Relaxed structures from a DFT study of these cases:
- a single Mo adatom on bare TiC(100)
- a 2-atom Mo cluster on bare TiC(100)
- a 3-atom Mo cluster on bare TiC(100)
- a 4-atom Mo cluster on bare TiC(100)
- a 5-atom Mo cluster on bare TiC(100)
- a 6-atom Mo cluster on bare TiC(100)

They can include metastable forms and reference structures, such as a clean host or a free molecule. Learned potentials proposed many of the starting structures, and made any amorphous part.

A slab (C52Mo4Ti52), relaxed in RPBE with the first 52 atoms held:
108
Lattice="11.0156 0 0 0 11.0156 0 0 0 25" pbc="T T F"
C 0 0 2
Ti 2.118 0.424 2
C 4.237 0.847 2
Ti 6.355 1.271 2
C 8.474 1.695 2
Ti 10.592 2.118 2
C 1.695 2.542 2
Ti 3.813 2.966 2
C 5.932 3.389 2
Ti 8.05 3.813 2
C 10.168 4.237 2
Ti 1.271 4.66 2
C 3.389 5.084 2
Ti 5.508 5.508 2
C 7.626 5.932 2
Ti 9.745 6.355 2
C 0.847 6.779 2
Ti 2.966 7.202 2
C 5.084 7.626 2
Ti 7.202 8.05 2
C 9.321 8.474 2
Ti 0.424 8.897 2
C 2.542 9.321 2
Ti 4.66 9.745 2
C 6.779 10.168 2
Ti 8.897 10.592 2
Ti 0 0 4.16
C 2.118 0.424 4.16
Ti 4.237 0.847 4.16
C 6.355 1.271 4.16
Ti 8.474 1.695 4.16
C 10.592 2.118 4.16
Ti 1.695 2.542 4.16
C 3.813 2.966 4.16
Ti 5.932 3.389 4.16
C 8.05 3.813 4.16
Ti 10.168 4.237 4.16
C 1.271 4.66 4.16
Ti 3.389 5.084 4.16
C 5.508 5.508 4.16
Ti 7.626 5.932 4.16
C 9.745 6.355 4.16
Ti 0.847 6.779 4.16
C 2.966 7.202 4.16
Ti 5.084 7.626 4.16
C 7.202 8.05 4.16
Ti 9.321 8.474 4.16
C 0.424 8.897 4.16
Ti 2.542 9.321 4.16
C 4.66 9.745 4.16
Ti 6.779 10.168 4.16
C 8.897 10.592 4.16
Ti 2.114 0.426 6.324
Ti 6.355 1.27 6.322
C 8.476 1.698 6.34
Ti 10.603 2.124 6.311
C 1.696 2.542 6.346
Ti 3.817 2.964 6.326
Ti 8.052 3.818 6.309
C 10.174 4.243 6.339
Ti 1.273 4.662 6.315
C 3.39 5.08 6.349
Ti 5.505 5.5 6.319
Ti 9.75 6.356 6.317
C 0.847 6.779 6.346
Ti 2.962 7.196 6.318
Ti 7.198 8.044 6.324
Ti 0.417 8.902 6.322
Ti 4.654 9.738 6.324
C 6.776 10.166 6.311
Ti 8.898 10.595 6.323
C 11.011 0.004 6.36
C 4.238 0.848 6.37
C 5.935 3.384 6.36
C 7.627 5.932 6.357
C 5.076 7.614 6.355
C 9.322 8.479 6.369
C 2.538 9.322 6.361
Ti 8.515 1.752 8.401
Ti 1.692 2.551 8.445
Ti 10.185 4.246 8.438
Ti 7.643 5.887 8.443
Ti 0.846 6.77 8.445
Ti 2.487 9.313 8.447
Ti 6.777 10.162 8.38
Ti 11.014 0.022 8.471
Ti 4.213 0.885 8.471
Ti 5.943 3.388 8.471
Ti 3.376 5.061 8.45
Ti 5.031 7.547 8.472
Ti 9.363 8.47 8.469
C 2.105 0.43 8.586
C 10.601 2.139 8.562
C 3.808 2.961 8.571
C 8.065 3.83 8.559
C 1.271 4.658 8.571
C 5.5 5.481 8.586
C 9.753 6.355 8.582
C 2.947 7.184 8.579
C 7.207 8.023 8.637
C 0.424 8.896 8.571
C 4.63 9.734 8.641
C 6.388 1.278 8.688
C 8.89 10.628 8.685
Mo 7.477 0.19 10.629
Mo 6.954 8.409 10.629
Mo 5.075 9.666 10.627
Mo 6.866 10.271 12.464

A slab (C52Mo4Ti52), relaxed in PBEsol with the first 52 atoms held:
108
Lattice="11.0156 0 0 0 11.0156 0 0 0 25" pbc="T T F"
C 0 0 2
Ti 2.118 0.424 2
C 4.237 0.847 2
Ti 6.355 1.271 2
C 8.474 1.695 2
Ti 10.592 2.118 2
C 1.695 2.542 2
Ti 3.813 2.966 2
C 5.932 3.389 2
Ti 8.05 3.813 2
C 10.168 4.237 2
Ti 1.271 4.66 2
C 3.389 5.084 2
Ti 5.508 5.508 2
C 7.626 5.932 2
Ti 9.745 6.355 2
C 0.847 6.779 2
Ti 2.966 7.202 2
C 5.084 7.626 2
Ti 7.202 8.05 2
C 9.321 8.474 2
Ti 0.424 8.897 2
C 2.542 9.321 2
Ti 4.66 9.745 2
C 6.779 10.168 2
Ti 8.897 10.592 2
Ti 0 0 4.16
C 2.118 0.424 4.16
Ti 4.237 0.847 4.16
C 6.355 1.271 4.16
Ti 8.474 1.695 4.16
C 10.592 2.118 4.16
Ti 1.695 2.542 4.16
C 3.813 2.966 4.16
Ti 5.932 3.389 4.16
C 8.05 3.813 4.16
Ti 10.168 4.237 4.16
C 1.271 4.66 4.16
Ti 3.389 5.084 4.16
C 5.508 5.508 4.16
Ti 7.626 5.932 4.16
C 9.745 6.355 4.16
Ti 0.847 6.779 4.16
C 2.966 7.202 4.16
Ti 5.084 7.626 4.16
C 7.202 8.05 4.16
Ti 9.321 8.474 4.16
C 0.424 8.897 4.16
Ti 2.542 9.321 4.16
C 4.66 9.745 4.16
Ti 6.779 10.168 4.16
C 8.897 10.592 4.16
C 6.776 10.165 6.242
C 11.012 0.005 6.308
Ti 2.113 0.427 6.277
C 4.237 0.848 6.317
Ti 6.356 1.269 6.284
C 8.477 1.701 6.285
Ti 10.606 2.125 6.263
C 1.697 2.542 6.294
Ti 3.819 2.964 6.279
C 5.936 3.384 6.309
Ti 8.053 3.821 6.261
C 10.175 4.245 6.287
Ti 1.273 4.662 6.269
C 3.391 5.079 6.297
Ti 5.504 5.498 6.272
C 7.627 5.931 6.303
Ti 9.751 6.356 6.27
C 0.847 6.779 6.294
Ti 2.961 7.195 6.271
C 5.075 7.611 6.3
Ti 7.199 8.04 6.273
C 9.323 8.479 6.314
Ti 0.415 8.902 6.274
C 2.536 9.322 6.306
Ti 4.65 9.737 6.273
Ti 8.896 10.596 6.283
Ti 8.526 1.767 8.304
Ti 10.188 4.25 8.343
Ti 7.642 5.891 8.35
Ti 6.767 10.145 8.266
Ti 11.014 0.024 8.378
Ti 4.212 0.882 8.375
Ti 1.695 2.553 8.35
Ti 5.945 3.389 8.378
Ti 3.378 5.062 8.355
Ti 0.847 6.772 8.351
Ti 5.031 7.547 8.372
Ti 9.361 8.468 8.373
Ti 2.487 9.312 8.352
C 2.105 0.43 8.477
C 10.605 2.144 8.454
C 3.809 2.96 8.465
C 8.068 3.836 8.451
C 1.272 4.66 8.463
C 5.501 5.481 8.478
C 9.753 6.358 8.473
C 2.948 7.184 8.472
C 7.203 8.021 8.509
C 0.423 8.897 8.464
C 4.629 9.729 8.51
C 6.392 1.275 8.581
C 8.883 10.632 8.581
Mo 7.48 0.225 10.388
Mo 6.971 8.45 10.472
Mo 5.095 9.697 10.466
Mo 6.864 10.294 12.225

A slab (C52Mo5Ti52), relaxed in r2SCAN+rVV10 with the first 52 atoms held:
109
Lattice="11.0156 0 0 0 11.0156 0 0 0 25" pbc="T T F"
C 0 0 2
Ti 2.118 0.424 2
C 4.237 0.847 2
Ti 6.355 1.271 2
C 8.474 1.695 2
Ti 10.592 2.118 2
C 1.695 2.542 2
Ti 3.813 2.966 2
C 5.932 3.389 2
Ti 8.05 3.813 2
C 10.168 4.237 2
Ti 1.271 4.66 2
C 3.389 5.084 2
Ti 5.508 5.508 2
C 7.626 5.932 2
Ti 9.745 6.355 2
C 0.847 6.779 2
Ti 2.966 7.202 2
C 5.084 7.626 2
Ti 7.202 8.05 2
C 9.321 8.474 2
Ti 0.424 8.897 2
C 2.542 9.321 2
Ti 4.66 9.745 2
C 6.779 10.168 2
Ti 8.897 10.592 2
Ti 0 0 4.16
C 2.118 0.424 4.16
Ti 4.237 0.847 4.16
C 6.355 1.271 4.16
Ti 8.474 1.695 4.16
C 10.592 2.118 4.16
Ti 1.695 2.542 4.16
C 3.813 2.966 4.16
Ti 5.932 3.389 4.16
C 8.05 3.813 4.16
Ti 10.168 4.237 4.16
C 1.271 4.66 4.16
Ti 3.389 5.084 4.16
C 5.508 5.508 4.16
Ti 7.626 5.932 4.16
C 9.745 6.355 4.16
Ti 0.847 6.779 4.16
C 2.966 7.202 4.16
Ti 5.084 7.626 4.16
C 7.202 8.05 4.16
Ti 9.321 8.474 4.16
C 0.424 8.897 4.16
Ti 2.542 9.321 4.16
C 4.66 9.745 4.16
Ti 6.779 10.168 4.16
C 8.897 10.592 4.16
C 0.001 0 6.339
Ti 2.117 0.421 6.284
C 4.238 0.846 6.325
Ti 6.36 1.271 6.295
C 8.474 1.695 6.319
Ti 10.587 2.119 6.295
C 1.694 2.543 6.325
Ti 3.815 2.969 6.283
C 5.93 3.389 6.339
Ti 8.05 3.809 6.294
C 10.168 4.238 6.339
Ti 1.274 4.665 6.286
C 3.386 5.086 6.316
Ti 5.503 5.511 6.286
C 7.625 5.931 6.325
Ti 9.748 6.354 6.284
C 0.849 6.782 6.316
Ti 2.966 7.202 6.284
C 5.082 7.623 6.316
Ti 7.199 8.051 6.284
C 9.322 8.475 6.325
Ti 0.429 8.894 6.286
C 2.545 9.319 6.316
Ti 4.658 9.74 6.286
C 6.78 10.167 6.339
Ti 8.898 10.596 6.294
Ti 4.188 0.829 8.379
Ti 8.474 1.695 8.43
Ti 1.744 2.56 8.379
Ti 5.847 3.45 8.417
Ti 10.226 4.323 8.417
Ti 3.374 5.104 8.387
Ti 7.609 5.98 8.38
Ti 0.867 6.794 8.387
Ti 5.064 7.611 8.387
Ti 9.338 8.425 8.38
Ti 2.557 9.301 8.387
Ti 6.721 10.082 8.417
Ti 0.085 10.956 8.417
C 2.134 0.415 8.502
C 3.797 2.974 8.502
C 1.28 4.675 8.505
C 5.493 5.517 8.505
C 9.753 6.37 8.504
C 2.966 7.202 8.499
C 7.194 8.035 8.504
C 0.438 8.888 8.505
C 4.651 9.73 8.505
C 6.313 1.263 8.59
C 10.634 2.127 8.59
C 8.041 3.857 8.592
C 8.906 10.548 8.592
Mo 6.732 1.345 10.53
Mo 10.215 2.044 10.53
Mo 8.125 3.43 10.537
Mo 8.822 10.975 10.537
Mo 8.473 1.695 12.282

A slab (C52Mo5Ti52, net moment 4.2 μB), relaxed in r2SCAN+rVV10 with the first 52 atoms held:
109
Lattice="11.0156 0 0 0 11.0156 0 0 0 25" pbc="T T F"
C 0 0 2
Ti 2.118 0.424 2
C 4.237 0.847 2
Ti 6.355 1.271 2
C 8.474 1.695 2
Ti 10.592 2.118 2
C 1.695 2.542 2
Ti 3.813 2.966 2
C 5.932 3.389 2
Ti 8.05 3.813 2
C 10.168 4.237 2
Ti 1.271 4.66 2
C 3.389 5.084 2
Ti 5.508 5.508 2
C 7.626 5.932 2
Ti 9.745 6.355 2
C 0.847 6.779 2
Ti 2.966 7.202 2
C 5.084 7.626 2
Ti 7.202 8.05 2
C 9.321 8.474 2
Ti 0.424 8.897 2
C 2.542 9.321 2
Ti 4.66 9.745 2
C 6.779 10.168 2
Ti 8.897 10.592 2
Ti 0 0 4.16
C 2.118 0.424 4.16
Ti 4.237 0.847 4.16
C 6.355 1.271 4.16
Ti 8.474 1.695 4.16
C 10.592 2.118 4.16
Ti 1.695 2.542 4.16
C 3.813 2.966 4.16
Ti 5.932 3.389 4.16
C 8.05 3.813 4.16
Ti 10.168 4.237 4.16
C 1.271 4.66 4.16
Ti 3.389 5.084 4.16
C 5.508 5.508 4.16
Ti 7.626 5.932 4.16
C 9.745 6.355 4.16
Ti 0.847 6.779 4.16
C 2.966 7.202 4.16
Ti 5.084 7.626 4.16
C 7.202 8.05 4.16
Ti 9.321 8.474 4.16
C 0.424 8.897 4.16
Ti 2.542 9.321 4.16
C 4.66 9.745 4.16
Ti 6.779 10.168 4.16
C 8.897 10.592 4.16
C 0.016 0.005 6.306
Ti 2.123 0.424 6.284
C 4.244 0.848 6.339
Ti 6.349 1.276 6.294
C 8.47 1.697 6.281
Ti 10.595 2.129 6.29
C 1.696 2.548 6.334
Ti 3.819 2.968 6.29
C 5.925 3.385 6.338
Ti 8.048 3.809 6.304
C 10.175 4.24 6.336
Ti 1.276 4.661 6.288
C 3.389 5.085 6.32
Ti 5.501 5.508 6.286
C 7.623 5.928 6.326
Ti 9.75 6.359 6.29
C 0.849 6.787 6.34
Ti 2.964 7.204 6.294
C 5.082 7.62 6.318
Ti 7.194 8.043 6.277
C 9.326 8.461 6.325
Ti 0.421 8.898 6.294
C 2.541 9.319 6.337
Ti 4.659 9.743 6.286
C 6.767 10.161 6.331
Ti 8.901 10.581 6.301
Ti 8.475 1.678 8.328
Ti 0.068 0.041 8.372
Ti 4.206 0.842 8.409
Ti 1.751 2.57 8.399
Ti 5.877 3.423 8.43
Ti 10.205 4.287 8.416
Ti 3.391 5.095 8.391
Ti 7.605 5.959 8.376
Ti 0.872 6.744 8.411
Ti 5.073 7.605 8.39
Ti 9.283 8.408 8.418
Ti 2.599 9.315 8.407
Ti 6.718 10.102 8.399
C 8.877 10.56 8.415
C 2.145 0.44 8.516
C 3.802 2.977 8.509
C 8.043 3.838 8.537
C 1.276 4.682 8.51
C 5.492 5.508 8.512
C 9.743 6.343 8.507
C 2.971 7.202 8.509
C 7.187 8.029 8.505
C 4.647 9.732 8.505
C 10.61 2.119 8.608
C 6.356 1.26 8.668
C 0.428 8.907 8.659
Mo 9.029 10.647 10.362
Mo 9.995 1.89 10.544
Mo 8.127 3.448 10.515
Mo 0.098 9.405 10.53
Mo 7.057 1.446 10.593

A slab (C52Mo5Ti52, net moment 2.1 μB), relaxed in r2SCAN+rVV10 with the first 52 atoms held:
109
Lattice="11.0156 0 0 0 11.0156 0 0 0 25" pbc="T T F"
C 0 0 2
Ti 2.118 0.424 2
C 4.237 0.847 2
Ti 6.355 1.271 2
C 8.474 1.695 2
Ti 10.592 2.118 2
C 1.695 2.542 2
Ti 3.813 2.966 2
C 5.932 3.389 2
Ti 8.05 3.813 2
C 10.168 4.237 2
Ti 1.271 4.66 2
C 3.389 5.084 2
Ti 5.508 5.508 2
C 7.626 5.932 2
Ti 9.745 6.355 2
C 0.847 6.779 2
Ti 2.966 7.202 2
C 5.084 7.626 2
Ti 7.202 8.05 2
C 9.321 8.474 2
Ti 0.424 8.897 2
C 2.542 9.321 2
Ti 4.66 9.745 2
C 6.779 10.168 2
Ti 8.897 10.592 2
Ti 0 0 4.16
C 2.118 0.424 4.16
Ti 4.237 0.847 4.16
C 6.355 1.271 4.16
Ti 8.474 1.695 4.16
C 10.592 2.118 4.16
Ti 1.695 2.542 4.16
C 3.813 2.966 4.16
Ti 5.932 3.389 4.16
C 8.05 3.813 4.16
Ti 10.168 4.237 4.16
C 1.271 4.66 4.16
Ti 3.389 5.084 4.16
C 5.508 5.508 4.16
Ti 7.626 5.932 4.16
C 9.745 6.355 4.16
Ti 0.847 6.779 4.16
C 2.966 7.202 4.16
Ti 5.084 7.626 4.16
C 7.202 8.05 4.16
Ti 9.321 8.474 4.16
C 0.424 8.897 4.16
Ti 2.542 9.321 4.16
C 4.66 9.745 4.16
Ti 6.779 10.168 4.16
C 8.897 10.592 4.16
C 0.01 0.003 6.335
Ti 2.11 0.43 6.288
C 4.233 0.848 6.285
Ti 6.359 1.28 6.293
C 8.475 1.702 6.334
Ti 10.598 2.122 6.288
C 1.689 2.538 6.339
Ti 3.813 2.96 6.305
C 5.939 3.39 6.335
Ti 8.055 3.813 6.287
C 10.168 4.239 6.319
Ti 1.265 4.661 6.286
C 3.386 5.081 6.326
Ti 5.512 5.514 6.292
C 7.628 5.941 6.341
Ti 9.741 6.357 6.295
C 0.846 6.774 6.319
Ti 2.958 7.195 6.274
C 5.09 7.61 6.324
Ti 7.199 8.056 6.294
C 9.318 8.472 6.338
Ti 0.42 8.895 6.285
C 2.529 9.313 6.329
Ti 4.667 9.734 6.302
C 6.796 10.172 6.299
Ti 8.897 10.59 6.29
Ti 4.239 0.823 8.337
Ti 8.535 1.725 8.399
Ti 1.64 2.578 8.431
Ti 5.969 3.444 8.419
Ti 10.171 4.25 8.39
Ti 3.367 5.109 8.378
Ti 7.651 5.896 8.411
Ti 0.835 6.76 8.391
Ti 5.048 7.559 8.425
Ti 9.375 8.47 8.414
Ti 2.482 9.256 8.389
C 4.632 9.707 8.403
Ti 6.849 10.216 8.387
Ti 10.981 11.01 8.404
C 10.581 2.134 8.507
C 3.809 2.989 8.538
C 8.058 3.837 8.509
C 1.256 4.661 8.51
C 5.508 5.492 8.499
C 9.75 6.356 8.509
C 2.954 7.186 8.517
C 0.406 8.883 8.503
C 8.94 10.617 8.507
C 6.371 1.278 8.62
C 2.114 0.411 8.683
C 7.197 8.052 8.686
Mo 4.788 9.74 10.359
Mo 5.752 1.029 10.542
Mo 3.888 2.589 10.515
Mo 6.879 8.722 10.506
Mo 2.774 0.624 10.601

A slab (C52Mo5Ti52), relaxed in r2SCAN+rVV10 with the first 52 atoms held:
109
Lattice="11.0156 0 0 0 11.0156 0 0 0 25" pbc="T T F"
C 0 0 2
Ti 2.118 0.424 2
C 4.237 0.847 2
Ti 6.355 1.271 2
C 8.474 1.695 2
Ti 10.592 2.118 2
C 1.695 2.542 2
Ti 3.813 2.966 2
C 5.932 3.389 2
Ti 8.05 3.813 2
C 10.168 4.237 2
Ti 1.271 4.66 2
C 3.389 5.084 2
Ti 5.508 5.508 2
C 7.626 5.932 2
Ti 9.745 6.355 2
C 0.847 6.779 2
Ti 2.966 7.202 2
C 5.084 7.626 2
Ti 7.202 8.05 2
C 9.321 8.474 2
Ti 0.424 8.897 2
C 2.542 9.321 2
Ti 4.66 9.745 2
C 6.779 10.168 2
Ti 8.897 10.592 2
Ti 0 0 4.16
C 2.118 0.424 4.16
Ti 4.237 0.847 4.16
C 6.355 1.271 4.16
Ti 8.474 1.695 4.16
C 10.592 2.118 4.16
Ti 1.695 2.542 4.16
C 3.813 2.966 4.16
Ti 5.932 3.389 4.16
C 8.05 3.813 4.16
Ti 10.168 4.237 4.16
C 1.271 4.66 4.16
Ti 3.389 5.084 4.16
C 5.508 5.508 4.16
Ti 7.626 5.932 4.16
C 9.745 6.355 4.16
Ti 0.847 6.779 4.16
C 2.966 7.202 4.16
Ti 5.084 7.626 4.16
C 7.202 8.05 4.16
Ti 9.321 8.474 4.16
C 0.424 8.897 4.16
Ti 2.542 9.321 4.16
C 4.66 9.745 4.16
Ti 6.779 10.168 4.16
C 8.897 10.592 4.16
C 0 0 6.321
Ti 2.114 0.424 6.295
C 4.236 0.849 6.326
Ti 6.356 1.274 6.285
C 8.473 1.694 6.341
Ti 10.592 2.114 6.295
C 1.694 2.543 6.341
Ti 3.817 2.971 6.287
C 5.928 3.391 6.316
Ti 8.045 3.817 6.287
C 10.167 4.236 6.326
Ti 1.274 4.659 6.285
C 3.391 5.087 6.316
Ti 5.508 5.508 6.284
C 7.624 5.928 6.316
Ti 9.741 6.356 6.285
C 0.849 6.78 6.326
Ti 2.971 7.199 6.287
C 5.087 7.624 6.317
Ti 7.199 8.045 6.287
C 9.322 8.473 6.341
Ti 0.424 8.901 6.295
C 2.543 9.322 6.341
Ti 4.659 9.741 6.285
C 6.78 10.167 6.326
Ti 8.901 10.592 6.296
Ti 0 0 8.437
Ti 4.286 0.865 8.382
Ti 8.387 1.755 8.42
Ti 1.755 2.629 8.42
Ti 5.916 3.41 8.388
Ti 10.15 4.286 8.382
Ti 3.41 5.1 8.388
Ti 7.605 5.916 8.389
Ti 0.865 6.729 8.382
Ti 5.1 7.605 8.388
Ti 9.261 8.387 8.42
Ti 2.629 9.261 8.42
Ti 6.729 10.15 8.382
C 6.339 1.279 8.504
C 3.822 2.981 8.505
C 8.034 3.822 8.505
C 1.279 4.676 8.504
C 5.508 5.508 8.499
C 9.736 6.34 8.504
C 2.981 7.194 8.505
C 7.194 8.034 8.505
C 4.676 9.736 8.504
C 2.162 0.433 8.594
C 10.582 2.162 8.594
C 0.433 8.854 8.594
C 8.854 10.582 8.594
Mo 1.738 0.348 10.539
Mo 10.669 1.737 10.538
Mo 0.347 9.279 10.539
Mo 9.278 10.669 10.538
Mo 0 -0.001 12.287

A slab (C52Mo5Ti52, net moment 0.8 μB), relaxed in RPBE with the first 52 atoms held:
109
Lattice="11.0156 0 0 0 11.0156 0 0 0 25" pbc="T T F"
C 0 0 2
Ti 2.118 0.424 2
C 4.237 0.847 2
Ti 6.355 1.271 2
C 8.474 1.695 2
Ti 10.592 2.118 2
C 1.695 2.542 2
Ti 3.813 2.966 2
C 5.932 3.389 2
Ti 8.05 3.813 2
C 10.168 4.237 2
Ti 1.271 4.66 2
C 3.389 5.084 2
Ti 5.508 5.508 2
C 7.626 5.932 2
Ti 9.745 6.355 2
C 0.847 6.779 2
Ti 2.966 7.202 2
C 5.084 7.626 2
Ti 7.202 8.05 2
C 9.321 8.474 2
Ti 0.424 8.897 2
C 2.542 9.321 2
Ti 4.66 9.745 2
C 6.779 10.168 2
Ti 8.897 10.592 2
Ti 0 0 4.16
C 2.118 0.424 4.16
Ti 4.237 0.847 4.16
C 6.355 1.271 4.16
Ti 8.474 1.695 4.16
C 10.592 2.118 4.16
Ti 1.695 2.542 4.16
C 3.813 2.966 4.16
Ti 5.932 3.389 4.16
C 8.05 3.813 4.16
Ti 10.168 4.237 4.16
C 1.271 4.66 4.16
Ti 3.389 5.084 4.16
C 5.508 5.508 4.16
Ti 7.626 5.932 4.16
C 9.745 6.355 4.16
Ti 0.847 6.779 4.16
C 2.966 7.202 4.16
Ti 5.084 7.626 4.16
C 7.202 8.05 4.16
Ti 9.321 8.474 4.16
C 0.424 8.897 4.16
Ti 2.542 9.321 4.16
C 4.66 9.745 4.16
Ti 6.779 10.168 4.16
C 8.897 10.592 4.16
C 0.016 0.004 6.33
Ti 2.116 0.422 6.319
Ti 6.349 1.279 6.31
C 8.469 1.696 6.319
Ti 10.592 2.125 6.319
Ti 3.819 2.969 6.314
Ti 8.049 3.807 6.331
Ti 1.276 4.66 6.314
C 3.389 5.086 6.345
Ti 5.503 5.509 6.314
Ti 9.749 6.36 6.32
Ti 2.962 7.205 6.321
C 5.083 7.622 6.345
Ti 7.196 8.042 6.299
Ti 0.422 8.903 6.319
Ti 4.656 9.743 6.311
Ti 8.904 10.583 6.334
C 4.247 0.851 6.36
C 1.695 2.549 6.362
C 5.927 3.384 6.369
C 10.175 4.236 6.367
C 7.624 5.927 6.355
C 0.849 6.788 6.369
C 9.328 8.458 6.353
C 2.538 9.319 6.365
C 6.766 10.161 6.356
Ti 0.063 0.037 8.445
Ti 8.474 1.669 8.41
Ti 1.756 2.57 8.45
Ti 3.391 5.097 8.44
Ti 7.605 5.961 8.431
Ti 5.071 7.61 8.441
Ti 6.718 10.105 8.433
Ti 4.199 0.841 8.453
Ti 5.874 3.426 8.489
Ti 10.209 4.292 8.475
Ti 0.873 6.745 8.464
Ti 9.289 8.409 8.48
Ti 2.594 9.318 8.464
C 8.866 10.553 8.465
C 2.162 0.444 8.573
C 3.802 2.982 8.577
C 8.046 3.836 8.619
C 1.28 4.683 8.579
C 5.492 5.511 8.581
C 9.748 6.338 8.569
C 2.974 7.202 8.576
C 7.192 8.036 8.598
C 4.642 9.73 8.569
C 10.607 2.123 8.718
C 6.343 1.262 8.786
C 0.422 8.9 8.784
Mo 8.989 10.555 10.444
Mo 9.996 1.844 10.634
Mo 8.11 3.461 10.604
Mo 0.096 9.606 10.611
Mo 6.984 1.491 10.707

A slab (C52Mo5Ti52), relaxed in PBEsol with the first 52 atoms held:
109
Lattice="11.0156 0 0 0 11.0156 0 0 0 25" pbc="T T F"
C 0 0 2
Ti 2.118 0.424 2
C 4.237 0.847 2
Ti 6.355 1.271 2
C 8.474 1.695 2
Ti 10.592 2.118 2
C 1.695 2.542 2
Ti 3.813 2.966 2
C 5.932 3.389 2
Ti 8.05 3.813 2
C 10.168 4.237 2
Ti 1.271 4.66 2
C 3.389 5.084 2
Ti 5.508 5.508 2
C 7.626 5.932 2
Ti 9.745 6.355 2
C 0.847 6.779 2
Ti 2.966 7.202 2
C 5.084 7.626 2
Ti 7.202 8.05 2
C 9.321 8.474 2
Ti 0.424 8.897 2
C 2.542 9.321 2
Ti 4.66 9.745 2
C 6.779 10.168 2
Ti 8.897 10.592 2
Ti 0 0 4.16
C 2.118 0.424 4.16
Ti 4.237 0.847 4.16
C 6.355 1.271 4.16
Ti 8.474 1.695 4.16
C 10.592 2.118 4.16
Ti 1.695 2.542 4.16
C 3.813 2.966 4.16
Ti 5.932 3.389 4.16
C 8.05 3.813 4.16
Ti 10.168 4.237 4.16
C 1.271 4.66 4.16
Ti 3.389 5.084 4.16
C 5.508 5.508 4.16
Ti 7.626 5.932 4.16
C 9.745 6.355 4.16
Ti 0.847 6.779 4.16
C 2.966 7.202 4.16
Ti 5.084 7.626 4.16
C 7.202 8.05 4.16
Ti 9.321 8.474 4.16
C 0.424 8.897 4.16
Ti 2.542 9.321 4.16
C 4.66 9.745 4.16
Ti 6.779 10.168 4.16
C 8.897 10.592 4.16
C 0.018 0.005 6.268
Ti 2.118 0.423 6.27
C 4.246 0.85 6.307
Ti 6.351 1.278 6.278
C 8.47 1.695 6.253
Ti 10.593 2.127 6.277
C 1.698 2.55 6.308
Ti 3.82 2.969 6.268
C 5.926 3.386 6.314
Ti 8.05 3.809 6.281
C 10.176 4.239 6.311
Ti 1.278 4.661 6.268
C 3.39 5.086 6.294
Ti 5.503 5.508 6.269
C 7.624 5.926 6.302
Ti 9.748 6.36 6.273
C 0.849 6.787 6.315
Ti 2.962 7.205 6.275
C 5.082 7.621 6.294
Ti 7.194 8.042 6.257
C 9.325 8.456 6.299
Ti 0.421 8.904 6.281
C 2.54 9.319 6.312
Ti 4.655 9.742 6.266
C 6.766 10.158 6.302
Ti 8.9 10.582 6.271
Ti 0.062 0.046 8.336
Ti 8.484 1.665 8.302
Ti 3.393 5.096 8.348
Ti 7.605 5.958 8.341
Ti 5.071 7.61 8.349
Ti 6.719 10.105 8.348
Ti 4.199 0.84 8.36
Ti 1.756 2.57 8.356
Ti 5.878 3.422 8.391
Ti 10.21 4.291 8.379
Ti 0.87 6.745 8.37
Ti 9.285 8.408 8.385
Ti 2.591 9.319 8.374
C 8.868 10.557 8.351
C 2.163 0.448 8.474
C 3.805 2.981 8.47
C 8.047 3.833 8.494
C 1.28 4.683 8.472
C 5.493 5.51 8.474
C 9.747 6.34 8.466
C 2.973 7.203 8.472
C 7.191 8.034 8.484
C 4.643 9.73 8.464
C 6.346 1.262 8.629
C 10.611 2.128 8.575
C 0.414 8.902 8.623
Mo 9.012 10.586 10.288
Mo 8.112 3.434 10.438
Mo 0.11 9.601 10.424
Mo 7.012 1.453 10.52
Mo 9.99 1.863 10.472
